Relaxed surfaces of Ni2Te (R3m)

Miller indices refer to the conventional cell with roughly a = 4.0 Å, c = 33.0 Å. A slab's termination, or an adsorbate's site, needn't be the most stable one. Unless it was free, the lattice is the bulk crystal's, which may come from another functional.

A (0001) slab with CO added as an adsorbate (1 C, 18 Ni, 1 O and 9 Te atoms), relaxed in r2SCAN with the first 15 atoms held:
29
Lattice="0 6.8862 0 -5.9637 3.4431 0 0 0 22.0559" pbc="T T F"
Te 0 0 5.888
Te -1.988 3.443 5.888
Te -3.976 6.886 5.888
Ni -3.976 2.295 6.851
Ni 0 2.295 6.851
Ni -1.988 5.739 6.851
Ni -1.988 1.148 7.706
Ni -3.976 4.591 7.706
Ni 0 4.591 7.706
Ni 0 0 8.383
Ni -1.988 3.443 8.383
Ni -3.976 6.886 8.383
Ni -3.976 2.295 9.286
Ni 0 2.295 9.286
Ni -1.988 5.739 9.286
Te -1.983 1.167 10.223
Te -0.014 4.577 10.223
Te -3.938 4.569 10.294
Ni -3.378 2.673 12.096
Ni -2.014 5.03 12.097
Ni -5.044 5.205 12.499
Ni -1.433 7.596 12.569
Ni -5.31 7.77 12.57
Te -1.23 3.003 13.486
Te -3.386 6.682 13.681
Te -5.493 9.918 13.682
Ni -3.317 4.21 14.219
C -3.268 4.179 15.962
O -3.247 4.166 17.106

A (0001) slab (18 Ni and 9 Te atoms), relaxed in r2SCAN with the first 15 atoms held:
27
Lattice="0 6.8862 0 -5.9637 3.4431 0 0 0 22.0559" pbc="T T F"
Te 0 0 5.888
Te -1.988 3.443 5.888
Te -3.976 6.886 5.888
Ni -3.976 2.295 6.851
Ni 0 2.295 6.851
Ni -1.988 5.739 6.851
Ni -1.988 1.148 7.706
Ni -3.976 4.591 7.706
Ni 0 4.591 7.706
Ni 0 0 8.383
Ni -1.988 3.443 8.383
Ni -3.976 6.886 8.383
Ni -3.976 2.295 9.286
Ni 0 2.295 9.286
Ni -1.988 5.739 9.286
Te -1.988 1.148 10.316
Te -3.977 4.591 10.319
Te 0 4.592 10.319
Ni -0.005 2.139 11.857
Ni -4.12 2.382 11.857
Ni -1.85 5.82 11.855
Ni -0.003 4.487 12.828
Ni -3.884 4.65 12.827
Ni -2.089 8.089 12.823
Te -0.004 0.007 13.541
Te -1.991 3.444 13.772
Te -3.98 6.889 13.778
